Relaxed point defects in KLuSnO4 (Pnma)

Each is one defect in a periodic cell, named by the atoms that it adds and removes. Nearby atoms may have rearranged, and its site needn't be the most stable one. Unless it was free, the lattice is the bulk crystal's, which may come from another functional.

One interstitial H atom (HK12Lu12O48Sn12, charge -1), loosely relaxed in r2SCAN+rVV10:
85
Lattice="0 -9.7514 0 -10.0104 0 0 0 0 -11.6326" pbc="T T T"
O -8.857 -0.814 -11.553
O -8.921 -7.29 -11.518
O -8.921 -4.087 -11.519
O -5.663 -7.341 -10.732
O -5.662 -4.036 -10.733
O -5.628 -0.813 -10.714
Sn -0.808 -7.271 -10.467
Sn -0.808 -4.105 -10.468
Lu -4.225 -8.946 -10.404
Lu -4.305 -5.688 -10.406
Lu -4.224 -2.43 -10.404
Sn -0.592 -0.81 -10.204
O -2.793 -7.273 -10.019
O -2.793 -4.104 -10.017
O -2.66 -0.813 -9.931
K -7.517 -8.932 -9.824
K -7.529 -5.688 -9.831
K -7.517 -2.446 -9.824
O -0.196 -5.687 -9.265
O -0.312 -8.666 -9.164
O -0.31 -2.706 -9.167
H -9.248 -0.814 -9.046
O -5.168 -8.938 -8.22
O -5.19 -5.689 -8.224
O -5.168 -2.439 -8.22
K -2.494 -5.688 -7.659
K -2.511 -8.907 -7.626
K -2.512 -2.469 -7.626
O -7.737 -7.319 -7.494
O -7.736 -4.058 -7.495
O -7.685 -0.812 -7.326
Lu -9.288 -8.957 -7.122
Lu -9.279 -5.688 -7.079
Lu -9.287 -2.421 -7.122
Sn -5.767 -7.316 -7.037
Sn -5.767 -4.062 -7.037
Sn -5.726 -0.813 -7.016
O -0.639 -7.298 -6.712
O -0.639 -4.077 -6.713
O -0.679 -0.813 -6.745
O -3.914 -7.302 -5.972
O -3.914 -4.075 -5.972
O -3.899 -0.813 -5.958
O -6.054 -5.689 -5.653
O -6.019 -8.922 -5.634
O -6.019 -2.455 -5.634
O -9.381 -8.942 -4.933
O -9.357 -5.689 -4.906
O -9.381 -2.434 -4.933
Sn -4.209 -8.934 -4.567
Lu -0.733 -7.314 -4.576
Sn -4.213 -5.688 -4.585
Lu -0.733 -4.064 -4.577
Sn -4.209 -2.442 -4.567
Lu -0.744 -0.812 -4.587
O -2.251 -8.936 -4.1
O -2.252 -5.688 -4.102
O -2.251 -2.441 -4.101
K -7.509 -0.813 -4.063
K -7.504 -7.325 -4.043
K -7.504 -4.052 -4.043
O -4.811 -7.308 -3.404
O -4.811 -4.068 -3.405
O -4.814 -0.813 -3.401
O -9.824 -7.319 -2.43
O -9.824 -4.058 -2.431
O -9.829 -0.812 -2.446
K -2.503 -7.329 -1.799
O -7.252 -5.689 -1.756
K -2.503 -4.049 -1.801
O -7.263 -8.932 -1.746
O -7.263 -2.446 -1.747
K -2.464 -0.814 -1.732
Lu -5.764 -7.321 -1.256
Sn -9.215 -5.688 -1.267
Lu -5.764 -4.057 -1.256
Sn -9.233 -8.948 -1.239
Sn -9.233 -2.429 -1.24
Lu -5.775 -0.814 -1.241
O -4.372 -8.946 -0.928
O -4.388 -5.688 -0.932
O -4.372 -2.432 -0.927
O -1.076 -5.688 -0.234
O -1.009 -8.964 -0.126
O -1.01 -2.415 -0.128

One interstitial H atom (HK12Lu12O48Sn12, atomic moments summing to 0.7 μB), relaxed in r2SCAN+rVV10:
85
Lattice="0 -9.7514 0 -10.0104 0 0 0 0 -11.6326" pbc="T T T"
O -8.944 -7.307 -11.493
O -8.944 -4.069 -11.493
O -8.942 -0.813 -11.483
O -5.646 -7.318 -10.728
O -5.646 -4.059 -10.729
O -5.64 -0.812 -10.723
Lu -4.248 -8.938 -10.411
Sn -0.787 -7.299 -10.434
Lu -4.268 -5.688 -10.405
Sn -0.787 -4.078 -10.434
Lu -4.248 -2.437 -10.41
Sn -0.762 -0.812 -10.4
O -2.754 -7.303 -9.966
O -2.754 -4.074 -9.965
O -2.734 -0.812 -9.95
K -7.498 -8.916 -9.843
K -7.512 -5.688 -9.838
K -7.498 -2.459 -9.844
O -0.225 -8.885 -9.238
O -0.182 -5.688 -9.245
O -0.225 -2.491 -9.239
H -9.03 -0.813 -8.764
O -5.166 -8.938 -8.232
O -5.182 -5.689 -8.232
O -5.166 -2.439 -8.233
K -2.495 -8.929 -7.632
K -2.497 -5.688 -7.637
K -2.495 -2.447 -7.631
O -7.736 -7.319 -7.51
O -7.736 -4.059 -7.511
O -7.693 -0.813 -7.412
Lu -9.264 -8.936 -7.061
Lu -9.256 -5.689 -7.07
Lu -9.265 -2.442 -7.062
Sn -5.765 -7.315 -7.049
Sn -5.765 -4.063 -7.049
Sn -5.717 -0.813 -7.038
O -0.63 -7.31 -6.74
O -0.63 -4.068 -6.741
O -0.641 -0.813 -6.732
O -3.923 -7.31 -5.979
O -3.923 -4.067 -5.979
O -3.9 -0.813 -5.969
O -6.044 -8.936 -5.658
O -6.064 -5.689 -5.665
O -6.044 -2.441 -5.658
O -9.374 -8.94 -4.905
O -9.368 -5.688 -4.91
O -9.374 -2.437 -4.906
Sn -4.221 -8.933 -4.583
Lu -0.744 -7.312 -4.582
Sn -4.226 -5.689 -4.594
Lu -0.744 -4.066 -4.582
Sn -4.221 -2.443 -4.583
Lu -0.748 -0.813 -4.574
O -2.257 -8.935 -4.118
O -2.259 -5.689 -4.126
O -2.257 -2.442 -4.118
K -7.504 -7.317 -4.028
K -7.503 -4.061 -4.028
K -7.501 -0.814 -4.033
O -4.823 -7.309 -3.413
O -4.822 -4.067 -3.413
O -4.82 -0.812 -3.414
O -9.832 -7.313 -2.424
O -9.832 -4.063 -2.424
O -9.83 -0.812 -2.419
K -2.506 -7.314 -1.812
K -2.506 -4.063 -1.813
K -2.501 -0.813 -1.803
O -7.275 -8.94 -1.705
O -7.269 -5.688 -1.716
O -7.274 -2.437 -1.704
Lu -5.758 -7.315 -1.254
Sn -9.236 -5.688 -1.251
Lu -5.757 -4.062 -1.255
Lu -5.758 -0.813 -1.251
Sn -9.243 -8.937 -1.241
Sn -9.243 -2.439 -1.242
O -4.373 -8.94 -0.933
O -4.376 -5.688 -0.931
O -4.372 -2.437 -0.933
O -1.066 -8.942 -0.173
O -1.074 -5.689 -0.188
O -1.066 -2.435 -0.172
